Relaxed structures: Fm-3m Rh(111) on Fddd TiSi2(111)

7 cells of Rh(111) on 2 of TiSi2(111), with [1-21] along [1-10]; the film is strained by +2.4% and +0.7% in the plane and −0.6% along its normal. The learned potential PET-MAD placed the film on the substrate, for up to three pairs of terminations. DFT then relaxed up to 6 Å on each side of the interface, with the rest of the substrate held and the rest of the film rigid, and the same atoms of each slab alone.

The interface (Rh42Si32Ti16), relaxed in r2SCAN+rVV10:
90
Lattice="4.7565 0 0 -2.3574 9.4581 0 0 0 40.32" pbc="T T F"
Si 3.594 3.969 7.136
Si 0.037 8.698 7.136
Si 0.135 2.034 7.714
Si 1.334 6.763 7.714
Ti 1.262 4.309 8.059
Ti 2.461 9.039 8.059
Ti 2.436 1.538 8.859
Ti -1.121 6.267 8.859
Si 3.681 3.755 9.47
Si 0.124 8.484 9.47
Si 0.089 0.939 10.201
Si 1.288 5.668 10.201
Si 1.218 3.168 10.473
Si 2.418 7.897 10.473
Si 2.374 0.414 11.447
Si -1.183 5.144 11.447
Ti 3.631 2.582 11.757
Ti 0.074 7.311 11.757
Ti 1.241 4.511 12.664
Ti 2.441 9.24 12.664
Si 1.262 1.989 12.988
Si 2.461 6.718 12.988
Si 3.64 3.903 13.917
Si 0.083 8.632 13.917
Si 3.578 1.402 14.198
Si 0.021 6.131 14.198
Si 1.2 3.315 15.127
Si 2.399 8.044 15.127
Ti 1.22 0.793 15.451
Ti 2.42 5.522 15.451
Ti 3.558 2.722 16.357
Ti 0.034 7.444 16.398
Si 0.075 4.892 16.638
Si 3.609 0.192 16.682
Si 1.185 2.158 17.616
Si 2.454 6.854 17.647
Si 2.399 4.348 17.939
Si -1.23 9.105 17.912
Si 3.488 1.59 18.711
Si 0.026 6.194 18.676
Ti 1.124 8.481 19.146
Ti 0.061 3.74 19.317
Ti 1.05 1.021 20.08
Ti 2.611 5.638 20.099
Si 2.487 3.135 20.474
Si -1.523 8.04 20.515
Si 3.41 0.814 20.993
Si 0.43 6.549 20.957
Rh -0.296 2.851 21.999
Rh -0.026 8.498 22.203
Rh 1.891 4.407 22.346
Rh 2.037 1.826 22.532
Rh 2.22 7.026 22.463
Rh 0.017 0.25 22.628
Rh -0.492 5.41 22.6
Rh 0.497 7.047 24.623
Rh 2.888 0.313 24.655
Rh 0.497 1.671 24.712
Rh 2.917 3.038 24.672
Rh 0.519 4.324 24.712
Rh 2.846 5.718 24.718
Rh -1.83 8.37 24.727
Rh 1.315 0.3 26.847
Rh 3.675 1.66 26.84
Rh 1.316 2.995 26.847
Rh 1.29 5.702 26.845
Rh 1.325 8.402 26.822
Rh -1.079 4.357 26.856
Rh -1.054 7.045 26.856
Rh 4.484 0.296 29.019
Rh 2.109 1.647 29.019
Rh -0.266 2.998 29.019
Rh 2.115 4.35 29.019
Rh -0.26 5.701 29.019
Rh 2.121 7.052 29.019
Rh -0.254 8.403 29.019
Rh 2.91 0.299 31.168
Rh 0.535 1.65 31.168
Rh 2.916 3.002 31.168
Rh 0.541 4.353 31.168
Rh 2.922 5.704 31.168
Rh 0.547 7.055 31.168
Rh -1.828 8.406 31.168
Rh 1.331 0.298 33.283
Rh 3.712 1.649 33.283
Rh 1.337 3.001 33.283
Rh -1.038 4.352 33.283
Rh 1.343 5.703 33.283
Rh -1.032 7.054 33.283
Rh 1.349 8.405 33.283

The strained slab of Fm-3m Rh(111) alone (Rh42), relaxed in r2SCAN+rVV10:
42
Lattice="4.7565 0 0 -2.3574 9.4581 0 0 0 24" pbc="T T F"
Rh 4.411 0.37 6.64
Rh 2.036 1.721 6.64
Rh -0.339 3.072 6.64
Rh 2.042 4.423 6.64
Rh -0.333 5.774 6.64
Rh 2.048 7.125 6.64
Rh -0.327 8.477 6.64
Rh 2.834 0.362 8.758
Rh 0.459 1.713 8.758
Rh 2.841 3.064 8.758
Rh 0.465 4.415 8.758
Rh 2.846 5.766 8.758
Rh 0.471 7.117 8.758
Rh -1.904 8.469 8.758
Rh 1.256 0.356 10.912
Rh 3.638 1.707 10.912
Rh 1.262 3.058 10.912
Rh 3.643 4.409 10.912
Rh 1.268 5.76 10.912
Rh -1.107 7.112 10.912
Rh 1.274 8.463 10.912
Rh 4.44 0.357 13.093
Rh 2.064 1.709 13.093
Rh -0.311 3.06 13.093
Rh 2.07 4.411 13.093
Rh -0.305 5.762 13.093
Rh 2.076 7.113 13.093
Rh -0.299 8.464 13.093
Rh 2.865 0.361 15.243
Rh 0.49 1.712 15.243
Rh 2.871 3.063 15.243
Rh 0.496 4.414 15.243
Rh 2.877 5.765 15.243
Rh 0.502 7.116 15.243
Rh -1.873 8.467 15.243
Rh 1.286 0.36 17.357
Rh 3.667 1.711 17.357
Rh 1.292 3.062 17.357
Rh -1.083 4.413 17.357
Rh 1.298 5.764 17.357
Rh -1.077 7.115 17.357
Rh 1.304 8.467 17.357
